Relaxed crystal structures

BaScO2 (P4/nmm), relaxed in r2SCAN:
{"group": "P4/nmm", "origin": 2, "cell": {"a": 4.004, "c": 8.759}, "sites": [["Ba", "2c", 0.25, 0.25, 0.8615], ["Sc", "2c", 0.25, 0.25, 0.4156], ["O", "2c", 0.25, 0.25, 0.1963], ["O", "2b", 0.75, 0.25, 0.5]]}

Ca2ScO3 (I4/mmm), relaxed in r2SCAN:
{"group": "I4/mmm", "cell": {"a": 3.301, "c": 13.985}, "sites": [["Sc", "2a", 0, 0, 0], ["Ca", "4e", 0, 0, 0.335], ["O", "2b", 0, 0, 0.5], ["O", "4e", 0, 0, 0.1586]]}

Ba2LaSc2O6 (I4/mmm), relaxed in r2SCAN:
{"group": "I4/mmm", "cell": {"a": 4.098, "c": 20.932}, "sites": [["La", "2a", 0, 0, 0], ["Ba", "4e", 0, 0, 0.1823], ["Sc", "4e", 0, 0, 0.5941], ["O", "8g", 0, 0.5, 0.0791], ["O", "4e", 0, 0, 0.6916]]}

Sr2YSc2O6 (I4/mmm), relaxed in r2SCAN:
{"group": "I4/mmm", "cell": {"a": 3.993, "c": 19.87}, "sites": [["Y", "2a", 0, 0, 0], ["Sr", "4e", 0, 0, 0.1834], ["Sc", "4e", 0, 0, 0.593], ["O", "8g", 0, 0.5, 0.0758], ["O", "4e", 0, 0, 0.6958]]}

Sr2CaSc2O6 (I4/mmm), relaxed in r2SCAN:
{"group": "I4/mmm", "cell": {"a": 4.012, "c": 19.665}, "sites": [["Ca", "2a", 0, 0, 0], ["Sr", "4e", 0, 0, 0.1802], ["Sc", "4e", 0, 0, 0.5967], ["O", "8g", 0, 0.5, 0.0771], ["O", "4e", 0, 0, 0.6969]]}

Ba3La2Sc5O13 (P4/mmm), relaxed in r2SCAN:
{"group": "P4/mmm", "cell": {"a": 4.102, "c": 20.243}, "sites": [["Sc", "1a", 0, 0, 0], ["O", "2f", 0, 0.5, 0], ["Ba", "2h", 0.5, 0.5, 0.0932], ["O", "2g", 0, 0, 0.1088], ["Sc", "2g", 0, 0, 0.2044], ["O", "4i", 0, 0.5, 0.2301], ["La", "2h", 0.5, 0.5, 0.3013], ["O", "4i", 0, 0.5, 0.3853], ["Sc", "2g", 0, 0, 0.4007], ["Ba", "1d", 0.5, 0.5, 0.5], ["O", "1b", 0, 0, 0.5]]}

Ba3Sr2Sc4NbO13 (P4/mmm), relaxed in r2SCAN:
{"group": "P4/mmm", "cell": {"a": 4.097, "c": 19.982}, "sites": [["Nb", "1a", 0, 0, 0], ["O", "2f", 0, 0.5, 0], ["Ba", "2h", 0.5, 0.5, 0.1075], ["O", "2g", 0, 0, 0.1035], ["Sc", "2g", 0, 0, 0.2028], ["O", "4i", 0, 0.5, 0.2203], ["Sr", "2h", 0.5, 0.5, 0.3022], ["O", "4i", 0, 0.5, 0.3838], ["Sc", "2g", 0, 0, 0.4008], ["Ba", "1d", 0.5, 0.5, 0.5], ["O", "1b", 0, 0, 0.5]]}

Ba3Sr2Sc4WO13 (P4/mmm), relaxed in r2SCAN:
{"group": "P4/mmm", "cell": {"a": 4.081, "c": 19.98}, "sites": [["W", "1a", 0, 0, 0], ["O", "2f", 0, 0.5, 0], ["Ba", "2h", 0.5, 0.5, 0.1064], ["O", "2g", 0, 0, 0.1023], ["Sc", "2g", 0, 0, 0.2016], ["O", "4i", 0, 0.5, 0.2195], ["Sr", "2h", 0.5, 0.5, 0.3016], ["O", "4i", 0, 0.5, 0.3832], ["Sc", "2g", 0, 0, 0.4006], ["Ba", "1d", 0.5, 0.5, 0.5], ["O", "1b", 0, 0, 0.5]]}

Ba2Sr3Ni2Sc4Si2O10 (I4/mmm), relaxed in r2SCAN:
{"group": "I4/mmm", "cell": {"a": 4.107, "c": 42.079}, "sites": [["Sr", "2a", 0, 0, 0], ["O", "8g", 0, 0.5, 0.0388], ["Sc", "4e", 0, 0, 0.547], ["Ba", "4e", 0, 0, 0.0929], ["O", "4e", 0, 0, 0.5939], ["Sc", "4e", 0, 0, 0.6417], ["O", "8g", 0, 0.5, 0.1482], ["Sr", "4e", 0, 0, 0.1836], ["Si", "4e", 0, 0, 0.7266], ["Ni", "4d", 0, 0.5, 0.25]]}

Ba2Sr3Sc4Rh2Si2O10 (I4/mmm), relaxed in PBEsol:
{"group": "I4/mmm", "cell": {"a": 4.089, "c": 42.148}, "sites": [["Sr", "2a", 0, 0, 0], ["O", "8g", 0, 0.5, 0.0383], ["Sc", "4e", 0, 0, 0.5463], ["Ba", "4e", 0, 0, 0.0917], ["O", "4e", 0, 0, 0.5929], ["Sc", "4e", 0, 0, 0.6404], ["O", "8g", 0, 0.5, 0.1466], ["Sr", "4e", 0, 0, 0.1812], ["Si", "4e", 0, 0, 0.722], ["Rh", "4d", 0, 0.5, 0.25]]}

Ba3SrSc2Nb2O11 (P4/mmm), relaxed in r2SCAN:
{"group": "P4/mmm", "cell": {"a": 4.095, "c": 16.157}, "sites": [["Ba", "1c", 0.5, 0.5, 0], ["O", "1a", 0, 0, 0], ["Nb", "2g", 0, 0, 0.1258], ["O", "4i", 0, 0.5, 0.1272], ["O", "2g", 0, 0, 0.2542], ["Ba", "2h", 0.5, 0.5, 0.2596], ["Sc", "2g", 0, 0, 0.377], ["O", "4i", 0, 0.5, 0.3987], ["Sr", "1d", 0.5, 0.5, 0.5]]}

Ba3Sr2Sc4NbO13 (P4/mmm), relaxed in PBEsol:
{"group": "P4/mmm", "cell": {"a": 4.076, "c": 39.521}, "sites": [["Ba", "1c", 0.5, 0.5, 0], ["O", "1a", 0, 0, 0], ["Nb", "2g", 0, 0, 0.0511], ["O", "4i", 0, 0.5, 0.0515], ["O", "2g", 0, 0, 0.103], ["Ba", "2h", 0.5, 0.5, 0.1056], ["Sc", "2g", 0, 0, 0.1529], ["O", "4i", 0, 0.5, 0.1613], ["Sr", "2h", 0.5, 0.5, 0.2029], ["O", "4i", 0, 0.5, 0.2431], ["Sc", "2g", 0, 0, 0.2519], ["Ba", "2h", 0.5, 0.5, 0.3022], ["O", "2g", 0, 0, 0.3017], ["Sc", "2g", 0, 0, 0.3516], ["O", "4i", 0, 0.5, 0.3599], ["Sr", "2h", 0.5, 0.5, 0.401], ["O", "4i", 0, 0.5, 0.4416], ["Sc", "2g", 0, 0, 0.4501], ["Ba", "1d", 0.5, 0.5, 0.5], ["O", "1b", 0, 0, 0.5]]}

Ba3Sr2Sc4NbO13 (P4/mmm), relaxed in r2SCAN:
{"group": "P4/mmm", "cell": {"a": 4.101, "c": 39.836}, "sites": [["Ba", "1c", 0.5, 0.5, 0], ["O", "1a", 0, 0, 0], ["Nb", "2g", 0, 0, 0.051], ["O", "4i", 0, 0.5, 0.0515], ["O", "2g", 0, 0, 0.1029], ["Ba", "2h", 0.5, 0.5, 0.1053], ["Sc", "2g", 0, 0, 0.1527], ["O", "4i", 0, 0.5, 0.1613], ["Sr", "2h", 0.5, 0.5, 0.2027], ["O", "4i", 0, 0.5, 0.2433], ["Sc", "2g", 0, 0, 0.252], ["Ba", "2h", 0.5, 0.5, 0.3019], ["O", "2g", 0, 0, 0.3017], ["Sc", "2g", 0, 0, 0.3514], ["O", "4i", 0, 0.5, 0.3598], ["Sr", "2h", 0.5, 0.5, 0.4009], ["O", "4i", 0, 0.5, 0.4417], ["Sc", "2g", 0, 0, 0.4503], ["Ba", "1d", 0.5, 0.5, 0.5], ["O", "1b", 0, 0, 0.5]]}

Ba3Sr2Sc4NbO13 (P4/mmm), relaxed in r2SCAN:
{"group": "P4/mmm", "cell": {"a": 4.102, "c": 59.741}, "sites": [["Nb", "1a", 0, 0, 0], ["O", "2f", 0, 0.5, 0], ["Ba", "2h", 0.5, 0.5, 0.0345], ["O", "2g", 0, 0, 0.0344], ["Nb", "2g", 0, 0, 0.0684], ["O", "4i", 0, 0.5, 0.0688], ["O", "2g", 0, 0, 0.103], ["Ba", "2h", 0.5, 0.5, 0.1045], ["Sc", "2g", 0, 0, 0.1362], ["O", "4i", 0, 0.5, 0.142], ["Sr", "2h", 0.5, 0.5, 0.1695], ["O", "4i", 0, 0.5, 0.1966], ["Sc", "2g", 0, 0, 0.2024], ["Ba", "2h", 0.5, 0.5, 0.2356], ["O", "2g", 0, 0, 0.2355], ["Sc", "2g", 0, 0, 0.2687], ["O", "4i", 0, 0.5, 0.2743], ["Sr", "2h", 0.5, 0.5, 0.3017], ["O", "4i", 0, 0.5, 0.3289], ["Sc", "2g", 0, 0, 0.3346], ["Ba", "2h", 0.5, 0.5, 0.3678], ["O", "2g", 0, 0, 0.3678], ["Sc", "2g", 0, 0, 0.4009], ["O", "4i", 0, 0.5, 0.4066], ["Sr", "2h", 0.5, 0.5, 0.4339], ["O", "4i", 0, 0.5, 0.4612], ["Sc", "2g", 0, 0, 0.4668], ["Ba", "1d", 0.5, 0.5, 0.5], ["O", "1b", 0, 0, 0.5]]}

Ba3Sr2Sc4NbO13 (P2/m), relaxed in r2SCAN:
{"group": "P2/m", "cell": {"a": 9.165, "b": 4.087, "c": 9.092, "beta": 89.57}, "sites": [["Nb", "1a", 0, 0, 0], ["O", "1b", 0, 0.5, 0], ["Ba", "1h", 0.5, 0.5, 0.5], ["Ba", "2n", 0.1046, 0.5, 0.3046], ["Sr", "2n", 0.7047, 0.5, 0.1063], ["Sc", "2m", 0.3975, 0, 0.2013], ["Sc", "2m", 0.7908, 0, 0.3895], ["O", "2m", 0.3091, 0, 0.3993], ["O", "2m", 0.6118, 0, 0.2624], ["O", "2m", 0.2062, 0, 0.0686], ["O", "2m", 0.9288, 0, 0.2031], ["O", "2n", 0.4155, 0.5, 0.1534], ["O", "2n", 0.8124, 0.5, 0.4006]]}

Ba3Sr2Sc4NbO13 (P-1), relaxed in r2SCAN:
{"group": "P-1", "cell": {"a": 7.087, "b": 9.098, "c": 5.822, "alpha": 108.83, "beta": 88.95, "gamma": 104.6}, "sites": [["Nb", "1a", 0, 0, 0], ["Sc", "2i", 0.3951, 0.2088, 0.615], ["Sc", "2i", 0.7872, 0.3907, 0.2127], ["O", "2i", 0.2097, 0.0677, 0.7941], ["O", "2i", 0.5835, 0.2961, 0.389], ["O", "2i", 0.9357, 0.2122, 0.07], ["O", "2i", 0.258, 0.3867, 0.7386], ["O", "2i", 0.1855, 0.0878, 0.2978], ["O", "2i", 0.6271, 0.2978, 0.8741], ["O", "1g", 0, 0.5, 0.5], ["Ba", "2i", 0.3023, 0.4018, 0.2093], ["Sr", "2i", 0.0955, 0.8071, 0.4006], ["Ba", "1d", 0.5, 0, 0]]}
